Relaxed structures from a DFT study of N(CH3)2 adsorbed on Al-terminated Al3Ta(110)

They can include metastable forms and reference structures, such as a clean host or a free molecule. Learned potentials proposed many of the starting structures, and made any amorphous part.

A slab (Al66C2H6NTa18), relaxed in rev-vdW-DF2 with the first 48 atoms held:
93
Lattice="10.8783 0 0 -2.7196 12.8247 0 0 0 25" pbc="T T F"
Al 1.36 2.138 6
Al 4.079 2.138 6
Al 6.799 2.138 6
Al 9.518 2.138 6
Al -1.36 6.412 6
Al 1.36 6.412 6
Al 4.079 6.412 6
Al 6.799 6.412 6
Al -1.36 10.687 6
Al 1.36 10.687 6
Al 4.079 10.687 6
Al 6.799 10.687 6
Al 0 0 7.36
Ta 2.72 0 7.36
Al 5.439 0 7.36
Ta 8.159 0 7.36
Ta 0 4.275 7.36
Al 2.72 4.275 7.36
Ta 5.439 4.275 7.36
Al 8.159 4.275 7.36
Al 0 8.55 7.36
Ta 2.72 8.55 7.36
Al 5.439 8.55 7.36
Ta 8.159 8.55 7.36
Al 1.36 2.138 8.72
Al 4.079 2.138 8.72
Al 6.799 2.138 8.72
Al 9.518 2.138 8.72
Al -1.36 6.412 8.72
Al 1.36 6.412 8.72
Al 4.079 6.412 8.72
Al 6.799 6.412 8.72
Al -1.36 10.687 8.72
Al 1.36 10.687 8.72
Al 4.079 10.687 8.72
Al 6.799 10.687 8.72
Ta 0 0 10.079
Al 2.72 0 10.079
Ta 5.439 0 10.079
Al 8.159 0 10.079
Al 0 4.275 10.079
Ta 2.72 4.275 10.079
Al 5.439 4.275 10.079
Ta 8.159 4.275 10.079
Ta 0 8.55 10.079
Al 2.72 8.55 10.079
Ta 5.439 8.55 10.079
Al 8.159 8.55 10.079
Al 1.363 2.138 11.408
Al 4.082 2.138 11.413
Al 6.797 2.139 11.411
Al 9.517 2.138 11.408
Al -1.357 6.415 11.408
Al 1.36 6.412 11.412
Al 4.079 6.413 11.41
Al 6.796 6.416 11.408
Al -1.366 10.689 11.439
Al 1.355 10.689 11.42
Al 4.085 10.689 11.422
Al 6.805 10.687 11.439
Ta 8.16 8.541 12.737
Ta 0.004 4.265 12.795
Ta 5.436 4.275 12.786
Ta 2.718 8.545 12.795
Ta 0.001 12.823 12.787
Ta 5.439 12.823 12.787
Al 8.158 12.819 12.915
Al 2.723 4.275 12.997
Al 8.156 4.274 12.998
Al -0.012 8.569 13.026
Al 5.452 8.571 13.025
Al 2.721 12.821 13.003
Al 1.367 2.135 14.044
Al 4.083 2.133 14.047
Al 6.8 2.132 14.047
Al 9.51 2.134 14.043
Al 1.354 6.412 14.046
Al 4.087 6.416 14.046
Al 6.809 6.419 14.036
Al 9.507 6.416 14.038
Al 1.363 10.703 14.066
Al 4.076 10.703 14.067
Al -1.372 10.703 14.173
Al 6.812 10.701 14.175
N 8.161 10.84 15.676
H -0.007 0.133 15.848
H 8.168 8.739 16.002
C 8.161 12.069 16.494
C 8.165 9.67 16.586
H -1.815 12.112 17.13
H 7.271 12.103 17.145
H -1.818 9.687 17.233
H 7.27 9.68 17.233

A slab (Al66C2H6NTa18), relaxed in rev-vdW-DF2 with the first 48 atoms held:
93
Lattice="10.8783 0 0 -2.7196 12.8247 0 0 0 25" pbc="T T F"
Al 1.36 2.138 6
Al 4.079 2.138 6
Al 6.799 2.138 6
Al 9.518 2.138 6
Al -1.36 6.412 6
Al 1.36 6.412 6
Al 4.079 6.412 6
Al 6.799 6.412 6
Al -1.36 10.687 6
Al 1.36 10.687 6
Al 4.079 10.687 6
Al 6.799 10.687 6
Al 0 0 7.36
Ta 2.72 0 7.36
Al 5.439 0 7.36
Ta 8.159 0 7.36
Ta 0 4.275 7.36
Al 2.72 4.275 7.36
Ta 5.439 4.275 7.36
Al 8.159 4.275 7.36
Al 0 8.55 7.36
Ta 2.72 8.55 7.36
Al 5.439 8.55 7.36
Ta 8.159 8.55 7.36
Al 1.36 2.138 8.72
Al 4.079 2.138 8.72
Al 6.799 2.138 8.72
Al 9.518 2.138 8.72
Al -1.36 6.412 8.72
Al 1.36 6.412 8.72
Al 4.079 6.412 8.72
Al 6.799 6.412 8.72
Al -1.36 10.687 8.72
Al 1.36 10.687 8.72
Al 4.079 10.687 8.72
Al 6.799 10.687 8.72
Ta 0 0 10.079
Al 2.72 0 10.079
Ta 5.439 0 10.079
Al 8.159 0 10.079
Al 0 4.275 10.079
Ta 2.72 4.275 10.079
Al 5.439 4.275 10.079
Ta 8.159 4.275 10.079
Ta 0 8.55 10.079
Al 2.72 8.55 10.079
Ta 5.439 8.55 10.079
Al 8.159 8.55 10.079
Al 1.363 2.139 11.413
Al 4.079 2.144 11.412
Al 6.802 2.136 11.412
Al 9.52 2.134 11.412
Al -1.361 6.412 11.412
Al 1.365 6.414 11.401
Al 6.794 6.411 11.399
Al -1.361 10.69 11.412
Al 1.356 10.689 11.413
Al 4.079 10.682 11.412
Al 6.796 10.685 11.413
Al 4.08 6.413 11.463
Ta 2.718 0.006 12.791
Ta 0.007 4.275 12.791
Ta 5.454 4.289 12.775
Ta 2.705 8.537 12.78
Ta 8.15 8.548 12.79
Ta 5.44 12.817 12.793
Al 0 0 12.999
Al 5.438 0.001 13.006
Al 2.736 4.311 13.006
Al 8.17 4.268 12.99
Al 5.422 8.517 12.993
Al -0.013 8.556 12.99
Al 6.794 2.149 14.049
Al 4.092 2.152 14.049
Al 1.339 6.442 14.029
Al 6.817 6.388 14.032
Al 1.363 10.677 14.049
Al 4.067 10.676 14.048
Al 1.368 2.142 14.051
Al 9.517 2.136 14.051
Al -1.359 6.414 14.055
Al -1.359 10.688 14.051
Al 6.792 10.682 14.053
Al 4.084 6.41 14.293
N 4.281 6.468 16.127
H 5.138 4.55 16.297
H 3.432 8.387 16.315
C 4.762 5.363 16.936
C 3.845 7.584 16.944
H 4.683 8.004 17.535
H 3.956 4.951 17.578
H 5.582 5.681 17.611
H 3.061 7.277 17.668
